Relaxed structures from a DFT study of SiI3N(C(CH3)(NCH3))(CH3) adsorbed on Co/Si-terminated CoSi(100)

They can include metastable forms and reference structures, such as a clean host or a free molecule. Learned potentials proposed many of the starting structures, and made any amorphous part.

A slab (C4Co64H9I3N2Si65), relaxed in rev-vdW-DF2 with the first 64 atoms held:
147
Lattice="12.4992 0 0 0 12.4992 0 0 0 27.5" pbc="T T F"
Co 0 2.219 6
Co 6.25 2.219 6
Co 3.125 5.344 6
Co 9.374 5.344 6
Co 0 8.469 6
Co 6.25 8.469 6
Co 3.125 11.594 6
Co 9.374 11.594 6
Si 0.983 0 6.055
Si 7.232 0 6.055
Si 4.107 3.125 6.055
Si 10.357 3.125 6.055
Si 0.983 6.25 6.055
Si 7.232 6.25 6.055
Si 4.107 9.374 6.055
Si 10.357 9.374 6.055
Si 4.687 0.58 6.874
Si 10.937 0.58 6.874
Co 2.468 1.562 6.929
Co 8.718 1.562 6.929
Si 1.562 3.704 6.874
Si 7.812 3.704 6.874
Co 5.593 4.687 6.929
Co 11.842 4.687 6.929
Si 4.687 6.829 6.874
Si 10.937 6.829 6.874
Co 2.468 7.812 6.929
Co 8.718 7.812 6.929
Si 1.562 9.954 6.874
Si 7.812 9.954 6.874
Co 5.593 10.937 6.929
Co 11.842 10.937 6.929
Co 4.687 2.468 8.21
Co 10.937 2.468 8.21
Co 1.562 5.593 8.21
Co 7.812 5.593 8.21
Co 4.687 8.718 8.21
Co 10.937 8.718 8.21
Co 1.562 11.842 8.21
Co 7.812 11.842 8.21
Si 0.58 1.562 8.264
Si 6.829 1.562 8.264
Si 3.704 4.687 8.264
Si 9.954 4.687 8.264
Si 0.58 7.812 8.264
Si 6.829 7.812 8.264
Si 3.704 10.937 8.264
Si 9.954 10.937 8.264
Co 5.344 0 9.138
Co 11.594 0 9.138
Si 3.125 0.983 9.084
Si 9.374 0.983 9.084
Co 2.219 3.125 9.138
Co 8.469 3.125 9.138
Si 0 4.107 9.084
Si 6.25 4.107 9.084
Co 5.344 6.25 9.138
Co 11.594 6.25 9.138
Si 3.125 7.232 9.084
Si 9.374 7.232 9.084
Co 2.219 9.374 9.138
Co 8.469 9.374 9.138
Si 0 10.357 9.084
Si 6.25 10.357 9.084
Co 0.017 2.214 10.421
Co 6.268 2.219 10.434
Co 3.137 5.331 10.43
Co 9.389 5.333 10.418
Co 0.007 8.463 10.424
Co 6.26 8.472 10.427
Co 3.143 11.604 10.43
Co 9.389 11.602 10.427
Si 0.989 0.003 10.489
Si 7.239 0.007 10.493
Si 4.124 3.121 10.502
Si 10.358 3.119 10.479
Si 0.983 6.245 10.482
Si 7.23 6.24 10.476
Si 4.111 9.378 10.486
Si 10.356 9.37 10.492
Si 4.728 0.58 11.327
Si 10.953 0.562 11.298
Co 2.489 1.566 11.322
Si 1.575 3.693 11.324
Si 7.828 3.675 11.331
Co 11.855 4.658 11.294
Si 4.69 6.821 11.296
Si 10.936 6.812 11.3
Co 2.472 7.795 11.293
Co 8.728 7.779 11.3
Si 1.561 9.948 11.298
Si 7.831 9.94 11.296
Co 5.608 10.93 11.331
Co 11.861 10.903 11.308
Co 8.727 1.558 11.352
Co 5.612 4.648 11.354
Co 10.992 2.479 12.588
Co 1.585 5.614 12.603
Co 7.84 5.594 12.563
Co 4.717 8.748 12.608
Co 10.969 8.722 12.61
Co 7.855 11.848 12.607
Co 1.605 11.871 12.614
Co 4.772 2.495 12.652
Si 0.596 1.541 12.818
Si 3.698 4.635 12.811
Si 9.958 4.647 12.806
Si 0.592 7.786 12.844
Si 6.847 7.771 12.835
Si 3.715 10.895 12.793
Si 6.855 1.516 12.885
Si 9.984 10.903 12.851
Si 3.216 0.919 13.406
Si 0.07 4.072 13.443
Co 5.28 6.207 13.386
Co 11.564 6.181 13.413
Si 3.176 7.203 13.428
Co 2.193 9.325 13.406
Co 8.463 9.3 13.403
Si 6.367 10.268 13.449
Co 11.592 12.435 13.402
Si 9.485 0.891 13.463
Co 2.209 3.008 13.528
Si 9.446 7.159 13.464
Si 0.091 10.31 13.468
Co 5.319 12.364 13.526
Co 8.517 2.994 13.554
Si 6.431 4.086 13.62
H 4.856 5.702 15.232
N 8.639 3.453 15.431
N 6.589 4.517 15.411
H 10.516 2.515 15.55
C 5.731 5.586 15.926
C 7.762 4.233 16.04
H 6.261 6.548 16.009
Si 5.055 2.123 16.11
I 2.419 2.901 16.102
I 5.091 11.917 16.101
C 9.858 3.117 16.182
H 10.412 4.023 16.48
H 5.272 5.331 16.896
H 9.617 2.536 17.087
H 8.834 5.649 17.225
C 8.071 4.864 17.368
H 7.191 5.312 17.833
H 8.48 4.125 18.069
I 5.429 2.503 18.657

A slab (C4Co64H9I3N2Si65), relaxed in rev-vdW-DF2 with the first 64 atoms held:
147
Lattice="12.4992 0 0 0 12.4992 0 0 0 27.5" pbc="T T F"
Co 0 2.219 6
Co 6.25 2.219 6
Co 3.125 5.344 6
Co 9.374 5.344 6
Co 0 8.469 6
Co 6.25 8.469 6
Co 3.125 11.594 6
Co 9.374 11.594 6
Si 0.983 0 6.055
Si 7.232 0 6.055
Si 4.107 3.125 6.055
Si 10.357 3.125 6.055
Si 0.983 6.25 6.055
Si 7.232 6.25 6.055
Si 4.107 9.374 6.055
Si 10.357 9.374 6.055
Si 4.687 0.58 6.874
Si 10.937 0.58 6.874
Co 2.468 1.562 6.929
Co 8.718 1.562 6.929
Si 1.562 3.704 6.874
Si 7.812 3.704 6.874
Co 5.593 4.687 6.929
Co 11.842 4.687 6.929
Si 4.687 6.829 6.874
Si 10.937 6.829 6.874
Co 2.468 7.812 6.929
Co 8.718 7.812 6.929
Si 1.562 9.954 6.874
Si 7.812 9.954 6.874
Co 5.593 10.937 6.929
Co 11.842 10.937 6.929
Co 4.687 2.468 8.21
Co 10.937 2.468 8.21
Co 1.562 5.593 8.21
Co 7.812 5.593 8.21
Co 4.687 8.718 8.21
Co 10.937 8.718 8.21
Co 1.562 11.842 8.21
Co 7.812 11.842 8.21
Si 0.58 1.562 8.264
Si 6.829 1.562 8.264
Si 3.704 4.687 8.264
Si 9.954 4.687 8.264
Si 0.58 7.812 8.264
Si 6.829 7.812 8.264
Si 3.704 10.937 8.264
Si 9.954 10.937 8.264
Co 5.344 0 9.138
Co 11.594 0 9.138
Si 3.125 0.983 9.084
Si 9.374 0.983 9.084
Co 2.219 3.125 9.138
Co 8.469 3.125 9.138
Si 0 4.107 9.084
Si 6.25 4.107 9.084
Co 5.344 6.25 9.138
Co 11.594 6.25 9.138
Si 3.125 7.232 9.084
Si 9.374 7.232 9.084
Co 2.219 9.374 9.138
Co 8.469 9.374 9.138
Si 0 10.357 9.084
Si 6.25 10.357 9.084
Co 0.014 2.205 10.426
Co 6.262 2.214 10.425
Co 3.13 5.339 10.424
Co 9.386 5.338 10.426
Co 0.013 8.477 10.429
Co 6.264 8.473 10.428
Co 3.145 11.589 10.423
Co 9.4 11.597 10.423
Si 7.241 0.002 10.479
Si 4.105 3.123 10.479
Si 10.362 3.124 10.481
Si 0.978 6.246 10.495
Si 7.233 6.251 10.486
Si 4.112 9.379 10.499
Si 10.364 9.375 10.498
Si 0.99 12.493 10.484
Si 4.702 0.568 11.319
Si 10.963 0.563 11.326
Co 2.487 1.532 11.302
Co 8.724 1.563 11.322
Si 1.561 3.687 11.303
Si 7.82 3.7 11.312
Co 5.595 4.669 11.292
Co 11.855 4.656 11.309
Si 4.686 6.822 11.302
Si 10.942 6.816 11.307
Co 2.481 7.78 11.311
Co 8.735 7.781 11.313
Si 1.581 9.941 11.302
Si 7.829 9.941 11.293
Co 5.607 10.937 11.338
Co 11.857 10.943 11.358
Co 4.721 2.492 12.595
Co 10.969 2.466 12.593
Co 1.595 5.598 12.612
Co 7.844 5.603 12.604
Co 4.731 8.734 12.616
Co 10.978 8.729 12.621
Co 1.625 11.858 12.6
Co 7.874 11.861 12.585
Si 0.579 1.513 12.804
Si 6.84 1.544 12.783
Si 9.969 4.646 12.828
Si 3.715 4.666 12.844
Si 6.861 7.78 12.847
Si 9.986 10.909 12.814
Si 0.61 7.78 12.856
Si 3.745 10.919 12.867
Si 9.44 0.923 13.435
Si 3.219 0.952 13.449
Co 2.191 3.055 13.413
Si 6.297 4.075 13.427
Co 5.326 6.195 13.411
Co 11.572 6.184 13.413
Co 2.22 9.319 13.404
Co 8.464 9.321 13.403
Si 6.363 10.289 13.449
Co 8.448 3.039 13.51
Si 0.076 4.05 13.478
Si 3.213 7.187 13.477
Si 9.463 7.181 13.48
Si 0.114 10.284 13.472
Co 5.382 12.423 13.523
Co 11.575 12.388 13.624
H 1.272 12.257 15.405
N 11.732 0.223 15.582
H 10.13 10.715 15.684
H 8.366 10.918 15.744
H 0.96 1.448 15.845
I 5.795 0.271 16.024
C 0.632 0.407 16.012
I 8.611 3.435 16.054
N 9.494 0.129 16.328
C 9.307 11.159 16.26
C 10.837 0.555 16.474
Si 8.108 1.088 16.827
H 0.771 0.153 17.074
H 9.291 10.726 17.275
H 11.959 2.086 17.517
C 11.205 1.314 17.72
H 10.333 1.787 18.18
H 11.619 0.624 18.477
I 7.75 1.028 19.309

A slab (C4Co64H9I3N2Si65), relaxed in rev-vdW-DF2 with the first 64 atoms held:
147
Lattice="12.4992 0 0 0 12.4992 0 0 0 27.5" pbc="T T F"
Co 0 2.219 6
Co 6.25 2.219 6
Co 3.125 5.344 6
Co 9.374 5.344 6
Co 0 8.469 6
Co 6.25 8.469 6
Co 3.125 11.594 6
Co 9.374 11.594 6
Si 0.983 0 6.055
Si 7.232 0 6.055
Si 4.107 3.125 6.055
Si 10.357 3.125 6.055
Si 0.983 6.25 6.055
Si 7.232 6.25 6.055
Si 4.107 9.374 6.055
Si 10.357 9.374 6.055
Si 4.687 0.58 6.874
Si 10.937 0.58 6.874
Co 2.468 1.562 6.929
Co 8.718 1.562 6.929
Si 1.562 3.704 6.874
Si 7.812 3.704 6.874
Co 5.593 4.687 6.929
Co 11.842 4.687 6.929
Si 4.687 6.829 6.874
Si 10.937 6.829 6.874
Co 2.468 7.812 6.929
Co 8.718 7.812 6.929
Si 1.562 9.954 6.874
Si 7.812 9.954 6.874
Co 5.593 10.937 6.929
Co 11.842 10.937 6.929
Co 4.687 2.468 8.21
Co 10.937 2.468 8.21
Co 1.562 5.593 8.21
Co 7.812 5.593 8.21
Co 4.687 8.718 8.21
Co 10.937 8.718 8.21
Co 1.562 11.842 8.21
Co 7.812 11.842 8.21
Si 0.58 1.562 8.264
Si 6.829 1.562 8.264
Si 3.704 4.687 8.264
Si 9.954 4.687 8.264
Si 0.58 7.812 8.264
Si 6.829 7.812 8.264
Si 3.704 10.937 8.264
Si 9.954 10.937 8.264
Co 5.344 0 9.138
Co 11.594 0 9.138
Si 3.125 0.983 9.084
Si 9.374 0.983 9.084
Co 2.219 3.125 9.138
Co 8.469 3.125 9.138
Si 0 4.107 9.084
Si 6.25 4.107 9.084
Co 5.344 6.25 9.138
Co 11.594 6.25 9.138
Si 3.125 7.232 9.084
Si 9.374 7.232 9.084
Co 2.219 9.374 9.138
Co 8.469 9.374 9.138
Si 0 10.357 9.084
Si 6.25 10.357 9.084
Co 0.011 2.215 10.428
Co 6.262 2.229 10.428
Co 9.396 5.348 10.422
Co 3.14 5.354 10.436
Co 0.007 8.465 10.427
Co 6.272 8.455 10.413
Co 3.126 11.586 10.427
Co 9.386 11.583 10.429
Si 4.109 3.128 10.496
Si 10.361 3.121 10.494
Si 7.245 6.247 10.482
Si 0.993 6.253 10.5
Si 4.103 9.37 10.472
Si 10.357 9.379 10.495
Si 0.978 12.498 10.495
Si 7.233 12.498 10.483
Si 4.683 0.579 11.29
Si 10.936 0.559 11.309
Co 2.479 1.541 11.31
Co 8.73 1.525 11.31
Si 1.568 3.703 11.306
Si 7.84 3.687 11.297
Co 5.61 4.676 11.35
Co 11.87 4.662 11.309
Si 4.715 6.809 11.295
Si 10.947 6.821 11.296
Co 8.734 7.805 11.338
Si 7.828 9.936 11.316
Si 1.572 9.951 11.324
Co 5.591 10.918 11.265
Co 11.852 10.909 11.324
Co 2.477 7.82 11.378
Co 4.734 2.482 12.619
Co 10.983 2.48 12.61
Co 1.634 5.636 12.634
Co 7.871 5.599 12.593
Co 4.724 8.706 12.563
Co 10.967 8.744 12.625
Co 7.836 11.838 12.6
Co 1.585 11.854 12.617
Si 0.6 1.536 12.845
Si 3.726 4.654 12.826
Si 6.829 7.749 12.774
Si 0.583 7.822 12.773
Si 3.705 10.908 12.811
Si 6.868 1.521 12.87
Si 10.004 4.666 12.861
Si 9.942 10.884 12.886
Co 2.202 3.075 13.413
Co 8.485 3.059 13.399
Si 6.389 4.011 13.449
Co 11.6 6.209 13.396
Si 6.27 10.316 13.362
Co 5.314 12.44 13.384
Co 11.563 12.441 13.425
Si 3.204 0.944 13.454
Si 9.459 0.928 13.474
Si 0.099 4.079 13.466
Co 5.364 6.142 13.507
Si 3.283 7.175 13.522
Si 9.487 7.155 13.466
Co 8.395 9.24 13.547
Si 0.071 10.331 13.487
Co 2.245 9.319 13.601
N 2.604 7.955 15.102
H 1.652 6.13 15.543
C 2.915 9.259 15.549
H 4.086 11.612 15.539
H 0.584 7.53 15.755
C 1.618 7.172 15.884
N 4.305 9.542 15.9
I 5.414 6.068 16.042
I 7.927 9.225 16.118
H 0.907 9.598 16.295
C 4.538 10.948 16.294
H 5.617 11.159 16.312
C 1.937 9.887 16.529
H 1.979 10.982 16.462
Si 5.482 8.5 16.641
H 1.895 7.212 16.949
H 4.123 11.182 17.288
H 2.169 9.595 17.571
I 5.382 8.619 19.143

A slab (C4Co64H9I3N2Si65), relaxed in rev-vdW-DF2 with the first 64 atoms held:
147
Lattice="12.4992 0 0 0 12.4992 0 0 0 27.5" pbc="T T F"
Co 0 2.219 6
Co 6.25 2.219 6
Co 3.125 5.344 6
Co 9.374 5.344 6
Co 0 8.469 6
Co 6.25 8.469 6
Co 3.125 11.594 6
Co 9.374 11.594 6
Si 0.983 0 6.055
Si 7.232 0 6.055
Si 4.107 3.125 6.055
Si 10.357 3.125 6.055
Si 0.983 6.25 6.055
Si 7.232 6.25 6.055
Si 4.107 9.374 6.055
Si 10.357 9.374 6.055
Si 4.687 0.58 6.874
Si 10.937 0.58 6.874
Co 2.468 1.562 6.929
Co 8.718 1.562 6.929
Si 1.562 3.704 6.874
Si 7.812 3.704 6.874
Co 5.593 4.687 6.929
Co 11.842 4.687 6.929
Si 4.687 6.829 6.874
Si 10.937 6.829 6.874
Co 2.468 7.812 6.929
Co 8.718 7.812 6.929
Si 1.562 9.954 6.874
Si 7.812 9.954 6.874
Co 5.593 10.937 6.929
Co 11.842 10.937 6.929
Co 4.687 2.468 8.21
Co 10.937 2.468 8.21
Co 1.562 5.593 8.21
Co 7.812 5.593 8.21
Co 4.687 8.718 8.21
Co 10.937 8.718 8.21
Co 1.562 11.842 8.21
Co 7.812 11.842 8.21
Si 0.58 1.562 8.264
Si 6.829 1.562 8.264
Si 3.704 4.687 8.264
Si 9.954 4.687 8.264
Si 0.58 7.812 8.264
Si 6.829 7.812 8.264
Si 3.704 10.937 8.264
Si 9.954 10.937 8.264
Co 5.344 0 9.138
Co 11.594 0 9.138
Si 3.125 0.983 9.084
Si 9.374 0.983 9.084
Co 2.219 3.125 9.138
Co 8.469 3.125 9.138
Si 0 4.107 9.084
Si 6.25 4.107 9.084
Co 5.344 6.25 9.138
Co 11.594 6.25 9.138
Si 3.125 7.232 9.084
Si 9.374 7.232 9.084
Co 2.219 9.374 9.138
Co 8.469 9.374 9.138
Si 0 10.357 9.084
Si 6.25 10.357 9.084
Co 0.012 2.223 10.427
Co 6.26 2.226 10.435
Co 3.141 5.346 10.425
Co 9.383 5.332 10.429
Co 0.012 8.462 10.425
Co 6.266 8.463 10.422
Co 3.134 11.591 10.424
Co 9.387 11.59 10.419
Si 0.981 0.008 10.484
Si 7.232 0.006 10.487
Si 4.115 3.118 10.496
Si 10.357 3.126 10.498
Si 7.236 6.239 10.488
Si 0.992 6.251 10.504
Si 4.109 9.375 10.466
Si 10.36 9.37 10.488
Si 4.7 0.564 11.332
Si 10.937 0.574 11.301
Co 2.481 1.546 11.301
Co 8.727 1.527 11.313
Si 1.567 3.71 11.304
Si 7.82 3.681 11.316
Co 11.876 4.664 11.318
Si 4.697 6.811 11.326
Si 10.945 6.814 11.298
Co 2.469 7.813 11.338
Co 8.74 7.771 11.301
Si 1.565 9.948 11.313
Si 7.838 9.943 11.271
Co 5.595 10.928 11.312
Co 11.849 10.919 11.295
Co 5.601 4.691 11.365
Co 4.73 2.458 12.629
Co 10.981 2.487 12.612
Co 7.839 5.593 12.619
Co 4.703 8.712 12.562
Co 10.983 8.741 12.611
Co 7.853 11.845 12.597
Co 1.593 11.871 12.6
Co 1.659 5.653 12.652
Si 3.747 4.644 12.768
Si 9.979 4.656 12.846
Si 0.595 7.796 12.832
Si 6.84 7.75 12.806
Si 3.689 10.892 12.77
Si 6.839 1.487 12.891
Si 0.613 1.562 12.861
Si 9.976 10.925 12.864
Co 8.456 3.047 13.416
Co 2.218 3.091 13.407
Co 11.586 6.195 13.408
Si 9.477 7.172 13.447
Co 8.462 9.298 13.362
Si 6.36 10.225 13.369
Si 0.052 10.347 13.433
Co 11.581 12.461 13.409
Si 9.466 0.934 13.475
Si 3.175 0.951 13.451
Si 6.355 4.023 13.513
Si 0.115 4.082 13.473
Co 2.206 9.3 13.515
Co 5.306 12.332 13.53
Co 5.388 6.154 13.64
Si 3.231 7.242 13.552
N 4.062 6.551 15.125
H 7.719 8.047 15.519
H 2.242 5.582 15.553
C 5.364 6.869 15.566
H 3.657 4.55 15.848
C 3.275 5.579 15.924
N 5.651 8.255 15.906
I 2.18 9.366 16.055
I 5.321 11.872 16.093
H 5.712 4.864 16.323
C 7.06 8.494 16.285
H 7.266 9.574 16.306
C 6.006 5.895 16.544
H 7.099 5.934 16.467
Si 4.613 9.437 16.65
H 3.28 5.903 16.976
H 7.307 8.073 17.273
H 5.723 6.136 17.586
I 4.752 9.326 19.149
